Relaxed crystal structures

NaSn3SbTe5 (R3m), relaxed in HSE06:
{"group": "R3m", "cell": {"a": 4.437, "c": 56.793}, "sites": [["Na", "3a", 0, 0, 0], ["Sn", "3a", 0, 0, 0.1986], ["Sn", "3a", 0, 0, 0.3977], ["Sn", "3a", 0, 0, 0.7981], ["Sb", "3a", 0, 0, 0.5998], ["Te", "3a", 0, 0, 0.1024], ["Te", "3a", 0, 0, 0.2969], ["Te", "3a", 0, 0, 0.5027], ["Te", "3a", 0, 0, 0.7022], ["Te", "3a", 0, 0, 0.9028]]}

CaSn4Te5 (I4/mmm), relaxed in HSE06:
{"group": "I4/mmm", "cell": {"a": 4.501, "c": 31.936}, "sites": [["Ca", "2a", 0, 0, 0], ["Sn", "4e", 0, 0, 0.2009], ["Sn", "4e", 0, 0, 0.3998], ["Te", "2b", 0, 0, 0.5], ["Te", "4e", 0, 0, 0.1002], ["Te", "4e", 0, 0, 0.3002]]}

LiSn3AsTe5 (R3m), relaxed in HSE06:
{"group": "R3m", "cell": {"a": 4.33, "c": 54.841}, "sites": [["Li", "3a", 0, 0, 0], ["Sn", "3a", 0, 0, 0.1996], ["Sn", "3a", 0, 0, 0.6042], ["Sn", "3a", 0, 0, 0.7946], ["As", "3a", 0, 0, 0.3938], ["Te", "3a", 0, 0, 0.0883], ["Te", "3a", 0, 0, 0.3018], ["Te", "3a", 0, 0, 0.4924], ["Te", "3a", 0, 0, 0.6985], ["Te", "3a", 0, 0, 0.8971]]}

LiBiSn3Te5 (R3m), relaxed in HSE06:
{"group": "R3m", "cell": {"a": 4.435, "c": 55.331}, "sites": [["Li", "3a", 0, 0, 0], ["Bi", "3a", 0, 0, 0.3969], ["Sn", "3a", 0, 0, 0.2042], ["Sn", "3a", 0, 0, 0.6061], ["Sn", "3a", 0, 0, 0.8018], ["Te", "3a", 0, 0, 0.0963], ["Te", "3a", 0, 0, 0.3027], ["Te", "3a", 0, 0, 0.4984], ["Te", "3a", 0, 0, 0.6971], ["Te", "3a", 0, 0, 0.9005]]}
